Relaxed point defects in BiMn2O6 (P-31m)

Each is one defect in a periodic cell, named by the atoms that it adds and removes. Nearby atoms may have rearranged, and its site needn't be the most stable one. Unless it was free, the lattice is the bulk crystal's, which may come from another functional.

One O vacancy (Bi12Mn24O71, net moment 2 μB), relaxed in r2SCAN+U:
107
Lattice="0 -8.5833 0 -7.4334 4.2917 0 7.4334 -12.875 -18.8446" pbc="T T T"
O 6.466 -19.84 -18.536
O 3.995 -18.741 -18.472
O 6.752 -17.167 -18.5
O 3.995 -15.593 -18.472
O 6.466 -14.493 -18.536
O 1.594 -14.421 -18.5
O 4.218 -12.875 -18.499
O 1.594 -11.329 -18.5
Mn -0.038 -14.293 -17.467
Mn 4.959 -14.309 -17.464
Mn -0.038 -11.457 -17.467
Mn 4.959 -11.441 -17.464
Mn 2.51 -15.602 -17.355
Mn 2.51 -10.149 -17.355
O 3.009 -17.167 -16.512
O 0.884 -15.619 -16.512
O 5.591 -12.875 -16.462
O 0.884 -10.131 -16.512
O 5.875 -18.777 -16.42
O 5.875 -15.557 -16.42
O 0.607 -12.875 -16.421
O 3.431 -14.483 -16.342
O 3.431 -11.267 -16.342
Bi 4.921 -17.167 -15.037
Bi -0.043 -8.583 -15.016
Bi 2.376 -12.875 -14.923
O 3.965 -15.53 -13.622
O 1.473 -14.529 -13.645
O -0.64 -12.875 -13.638
O 4.32 -12.875 -13.625
O 1.473 -11.221 -13.645
O -0.999 -10.221 -13.629
O 3.965 -10.22 -13.622
O 1.863 -8.583 -13.634
O -0.999 -6.946 -13.629
Mn 4.906 -14.304 -12.601
Mn -0.058 -11.441 -12.605
Mn 4.906 -11.446 -12.601
Mn 2.436 -10.009 -12.603
Mn 2.436 -7.158 -12.603
Mn -0.058 -5.726 -12.605
O 3.296 -14.379 -11.559
O 0.696 -12.875 -11.573
O -1.653 -11.366 -11.555
O 3.296 -11.371 -11.559
O 0.821 -10.091 -11.563
O -1.789 -8.583 -11.553
O 3.164 -8.583 -11.552
O 0.821 -7.076 -11.563
O -1.653 -5.8 -11.555
Bi 2.429 -12.875 -10.329
Bi -0.047 -8.583 -10.332
Bi -2.52 -4.292 -10.328
O 1.559 -11.358 -9.14
O -0.919 -10.098 -9.138
O -3.254 -8.583 -9.135
O 1.703 -8.583 -9.139
O -0.919 -7.069 -9.138
O -3.396 -5.806 -9.139
O 1.559 -5.808 -9.14
O -0.77 -4.292 -9.143
O -3.396 -2.777 -9.139
Mn -0.043 -11.445 -8.078
Mn -2.522 -10.014 -8.075
Mn 2.435 -10.013 -8.076
Mn -2.522 -7.152 -8.075
Mn 2.435 -7.153 -8.076
Mn -0.043 -5.721 -8.078
O 0.902 -10.223 -7.064
O -1.934 -8.583 -7.06
O -4.05 -6.94 -7.059
O 0.902 -6.944 -7.064
O -1.576 -5.926 -7.061
O -4.413 -4.292 -7.059
O 0.544 -4.292 -7.067
O -1.576 -2.657 -7.061
O -4.05 -1.644 -7.059
Bi -0.04 -8.583 -5.653
Bi -2.513 -4.292 -5.64
Bi -4.995 0 -5.634
O 1.516 -11.247 -4.291
O -3.128 -8.583 -4.277
O -0.973 -6.965 -4.292
O 1.516 -5.919 -4.291
O -5.61 -4.292 -4.255
O -0.634 -4.292 -4.295
O -0.973 -1.619 -4.292
O -3.448 -5.887 -4.245
O -3.448 -2.696 -4.245
Mn -2.512 -7.143 -3.259
Mn -0.033 -5.722 -3.267
Mn -0.033 -2.861 -3.267
Mn -2.512 -1.441 -3.259
Mn -5.01 -5.717 -3.228
Mn -5.01 -2.866 -3.228
O -4.096 -7.044 -2.175
O 0.855 -6.999 -2.211
O -1.604 -5.857 -2.219
O 0.678 -4.292 -2.195
O -1.604 -2.726 -2.219
O 0.855 -1.584 -2.211
O -4.096 -1.54 -2.175
O -1.813 0 -2.201
O -4.404 -4.292 -2.112
Bi -0.108 -8.583 -1.011
Bi -4.974 0 -0.959
Bi -2.495 -4.292 -0.946
